Relaxed surfaces of Ag2ScInTe4 (I-4)

Miller indices refer to the conventional cell with roughly a = 6.5 Å, c = 12.6 Å. A slab's termination, or an adsorbate's site, needn't be the most stable one. Unless it was free, the lattice is the bulk crystal's, which may come from another functional.

A (101) slab (6 Ag, 3 In, 3 Sc and 12 Te atoms), relaxed in r2SCAN with the first 12 atoms held:
24
Lattice="6.4961 0 0 -3.2481 7.2295 0 0 0 31.5812" pbc="T T F"
Te 1.624 5.05 11.793
Ag 3.248 2.885 12.524
Te 1.622 0.721 13.254
In 0 5.77 13.975
Te 4.872 3.589 14.698
Sc 0 1.426 15.426
Te 1.626 6.491 16.155
Ag 3.248 4.311 16.877
Te 1.624 2.132 17.596
Ag 0 7.196 18.328
Te -1.626 5.032 19.057
In 0 2.852 19.778
Te 1.669 3.841 7.628
Te -1.755 6.545 8.612
In 2.731 1.735 8.966
Sc -0.093 4.5 9.625
Te 5.013 2.153 10.459
Ag -3.093 7.081 10.998
Te 4.915 0.617 20.473
Sc 3.288 5.694 21.321
Te 1.762 3.384 21.921
Ag 2.738 0.659 22.127
Ag -0.154 5.051 22.724
Te -2.151 6.449 23.738

A (101) slab (12 Ag, 6 In, 6 Sc and 24 Te atoms), relaxed in r2SCAN with the first 26 atoms held:
48
Lattice="6.4961 0 0 0 14.4591 0 0 0 32.3108" pbc="T T F"
Ag 3.248 4.311 11.803
Ag 0 11.541 11.803
Te 1.624 2.132 12.522
Te 4.872 9.361 12.522
Ag 0 7.196 13.254
Ag 3.248 14.426 13.254
Te 4.87 5.032 13.983
Te 1.622 12.261 13.983
In 0 2.852 14.704
In 3.248 10.081 14.704
Te 4.872 0.671 15.428
Te 1.624 7.9 15.428
Sc 3.248 5.737 16.155
Sc 0 12.966 16.155
Te 1.626 3.573 16.884
Te 4.874 10.802 16.884
Ag 3.248 1.392 17.606
Ag 0 8.622 17.606
Te 4.872 6.443 18.326
Te 1.624 13.672 18.326
Ag 0 4.278 19.057
Ag 3.248 11.507 19.057
Te 4.87 2.113 19.787
Te 1.622 9.343 19.787
In 3.248 7.163 20.508
In 0 14.392 20.508
Te 1.356 0.764 8.255
Te 4.877 8.335 8.349
Te 1.196 10.801 9.343
Te 5.086 3.849 9.358
Ag 2.758 2.544 9.703
In 2.537 13.136 9.662
Sc 3.115 8.93 10.326
Sc 6.291 1.595 10.429
In 5.507 6.533 10.382
Te 1.78 6.568 11.075
Te 4.834 13.715 11.079
Te 1.63 4.944 21.191
Te 4.938 12.169 21.214
Sc 3.259 2.796 22.033
Sc 0.003 9.898 22.031
Te 1.748 0.48 22.654
Ag 5.886 5.229 22.782
Te 4.741 7.8 22.774
Ag 2.634 12.211 22.755
Ag 6.406 2.344 23.262
Te 1.733 10.109 24.101
Te 4.371 3.603 24.39

A (110) slab (6 Ag, 3 In, 3 Sc and 12 Te atoms), relaxed in r2SCAN with the first 8 atoms held:
24
Lattice="7.9257 0 0 -2.6012 7.4866 0 0 0 26.3866" pbc="T T F"
Ag 0 0 12.045
Te 0.007 2.812 12.043
In 2.662 3.743 12.045
Te 2.671 6.557 12.047
Sc 3.963 0 14.342
Te 3.984 2.801 14.343
Ag -1.301 3.743 14.342
Te -1.277 6.547 14.341
Te 2.583 6.614 7.056
Te -0.12 2.891 7.456
In 7.377 0.232 8.164
Ag 2.236 4.188 8.217
Ag 1.638 7.368 9.536
Te 4.009 2.755 9.789
Sc -1.32 3.837 9.775
Te -1.165 6.639 9.763
Te 2.737 6.23 16.429
In 7.843 0.118 16.637
Te -0.163 2.856 16.714
Ag 2.519 3.259 16.833
Sc 5.308 4.212 17.169
Ag 3.457 0.206 17.938
Te -1.449 6.288 18.716
Te 4.057 2.652 18.993

A (102) slab (10 Ag, 5 In, 5 Sc and 20 Te atoms), relaxed in r2SCAN with the first 8 atoms held:
40
Lattice="6.4961 0 0 0 18.3211 0 0 0 24.0744" pbc="T T F"
Te 4.87 2.243 12.044
Ag 0 4.528 12.038
Te 4.872 6.813 12.03
Ag 0 9.108 12.038
Te 4.874 11.404 12.044
Sc 0 13.688 12.038
Te 4.872 15.971 12.033
In 0 18.268 12.038
Te 4.763 16.131 7.226
Te 4.664 11.384 7.302
Te 4.804 2.047 7.362
Te 4.767 6.632 7.411
Ag 5.8 9.078 8.172
Ag 5.752 13.755 8.191
In 5.961 4.316 8.332
Sc 5.265 18.073 8.994
In 3.228 11.358 9.599
Ag 3.36 15.776 9.571
Ag 3.244 2.003 9.708
Sc 3.231 6.831 9.732
Te 1.588 9.055 9.735
Te 1.537 18.09 9.671
Te 1.577 13.648 9.764
Te 1.758 4.416 9.856
In 3.069 6.708 14.312
Te 1.654 9.188 14.289
Te 1.647 13.866 14.277
Sc 3.222 2.173 14.407
Te 1.513 4.441 14.381
Ag 3.217 11.562 14.426
Te 1.505 18.249 14.392
Ag 3.509 16.251 14.542
Sc 5.345 9.369 14.7
Ag 5.605 4.537 15.807
In 5.904 13.798 15.946
Ag 5.598 18.227 15.871
Te 4.869 7.169 16.363
Te 4.913 11.325 16.653
Te 4.516 2.257 16.765
Te 4.662 15.919 17.023

A (110) slab (12 Ag, 6 In, 6 Sc and 24 Te atoms), relaxed in r2SCAN with the first 24 atoms held:
48
Lattice="9.1869 0 0 0 12.9176 0 0 0 28.6837" pbc="T T F"
Ag 0 0 12.045
In 4.593 0 12.045
Te 2.295 1.623 12.043
Te 6.891 1.623 12.047
In 0 6.459 12.045
Ag 4.593 6.459 12.045
Te 2.298 8.082 12.047
Te 6.889 8.082 12.043
Ag 2.297 3.229 14.342
Sc 6.89 3.229 14.342
Te 4.595 4.835 14.341
Te 9.185 4.835 14.343
Sc 2.297 9.688 14.342
Ag 6.89 9.688 14.342
Te 0.002 11.294 14.341
Te 4.592 11.294 14.343
In 0 0 16.639
Ag 4.593 0 16.639
Te 2.298 1.623 16.64
Te 6.889 1.623 16.637
Ag 0 6.459 16.639
In 4.593 6.459 16.639
Te 2.295 8.082 16.637
Te 6.891 8.082 16.64
Te 6.964 1.812 7.151
Te 2.407 1.778 7.576
In 9.141 0.78 8.316
Ag 4.834 0.79 8.498
Ag 6.722 3.179 9.567
Te 4.659 5.025 9.689
Te 9.15 11.242 9.719
Sc 2.462 3.464 9.829
Te 4.946 11.238 9.844
Te 9.147 4.778 9.862
Ag 2.424 10.403 10.553
Sc 7.129 10.839 11.649
Sc 2.058 4.381 17.035
Ag 6.762 3.945 18.131
Te 4.24 4.78 18.84
Te 0.04 11.237 18.822
Sc 6.724 9.923 18.855
Te 0.037 4.783 18.965
Te 4.528 11.484 18.995
Ag 2.465 9.638 19.116
Ag 4.353 7.249 20.186
In 0.046 7.239 20.368
Te 6.779 8.237 21.108
Te 2.223 8.271 21.532
